Relaxed surfaces of Y8As3S4 (C2/m)

Miller indices refer to the conventional cell with roughly a = 11.3 Å, b = 11.3 Å, c = 8.0 Å, beta = 134.8°. A slab's termination, or an adsorbate's site, needn't be the most stable one. Unless it was free, the lattice is the bulk crystal's, which may come from another functional.

A (001) slab (6 As, 8 S and 16 Y atoms), relaxed in r2SCAN with the first 15 atoms held:
30
Lattice="7.9588 0 0 -0.017 7.9588 0 0 0 23.8281" pbc="T T F"
Y 5.945 5.958 10.433
As 0 0 10.485
S 3.979 0 10.485
Y 1.997 2.001 10.537
Y 5.962 1.993 10.485
S -0.008 3.979 10.485
S 3.971 3.979 10.485
Y 1.98 5.966 10.485
Y 0.015 0.015 13.319
Y 3.959 0.033 13.306
S 1.992 1.996 13.306
As 5.971 1.996 13.306
Y 0.025 3.959 13.306
Y 3.969 3.978 13.292
As 1.983 5.976 13.306
As 5.953 1.991 7.394
As 1.979 5.958 7.394
S 5.944 5.957 7.691
Y 3.984 3.992 7.822
Y 7.912 4.008 7.826
Y 3.991 7.921 7.826
Y 7.91 7.926 7.752
Y 5.962 5.975 15.789
Y 1.999 2.003 15.955
Y 5.967 1.999 16.003
Y 1.986 5.972 16.003
S 3.985 0.007 16.185
S -0.002 3.985 16.185
S 0.006 0.006 16.26
As 3.989 3.998 16.362

A (010) slab (6 As, 8 S and 16 Y atoms), relaxed in r2SCAN with the first 15 atoms held:
30
Lattice="7.9513 0 0 -0.0282 7.9773 0 0 0 23.7885" pbc="T T F"
As 0 0 10.505
Y 1.955 2.042 10.505
Y 5.955 2.012 10.505
S -0.014 3.989 10.505
S 3.962 3.989 10.505
Y 5.968 5.935 10.505
Y 1.969 5.965 10.505
Y 0 0 13.326
S 1.981 1.994 13.322
As 5.956 1.994 13.322
Y -0.014 3.989 13.284
Y 3.962 3.989 13.317
As 1.967 5.983 13.322
S 5.942 5.983 13.322
Y 3.976 0 13.36
As 5.94 1.994 7.445
As 1.984 5.984 7.445
S 1.988 2.002 7.689
S 5.935 5.975 7.689
Y 0 0 7.787
Y -0.014 3.989 7.834
Y 3.962 3.989 7.857
Y 3.976 0 7.99
Y 2.024 1.946 15.968
Y 5.933 1.965 16.044
Y 1.99 6.013 16.044
Y 5.899 6.031 15.968
S 3.976 0 16.156
S 0 0 16.282
As 3.962 3.989 16.406

A (20-1) slab (6 As, 8 S and 16 Y atoms), relaxed in r2SCAN with the first 15 atoms held:
30
Lattice="7.9728 0 0 0.0111 7.9728 0 0 0 23.7597" pbc="T T F"
Y 0.017 0.017 10.456
Y 3.94 0.007 10.472
S 1.976 1.974 10.472
S 5.963 1.974 10.472
Y 0.013 3.94 10.472
Y 3.936 3.93 10.488
S 1.982 5.96 10.472
Y 1.98 1.977 13.272
Y 5.953 1.97 13.283
S 3.966 3.96 13.283
As 7.952 3.96 13.283
Y 5.952 5.944 13.294
Y 1.979 5.951 13.283
As 3.972 7.947 13.283
As 7.958 7.947 13.283
As 7.955 3.976 7.482
As 3.987 7.95 7.482
As 3.984 3.979 7.561
S 7.968 7.957 7.648
Y 1.982 1.979 7.777
Y 5.961 1.978 7.804
Y 1.987 5.958 7.804
Y 5.972 5.964 7.916
Y 4.005 3.999 15.92
Y 7.909 3.996 15.992
Y 4.007 7.904 15.992
Y 7.902 7.891 15.989
S 5.949 1.97 16.233
S 1.978 5.946 16.233
S 5.952 5.944 16.154
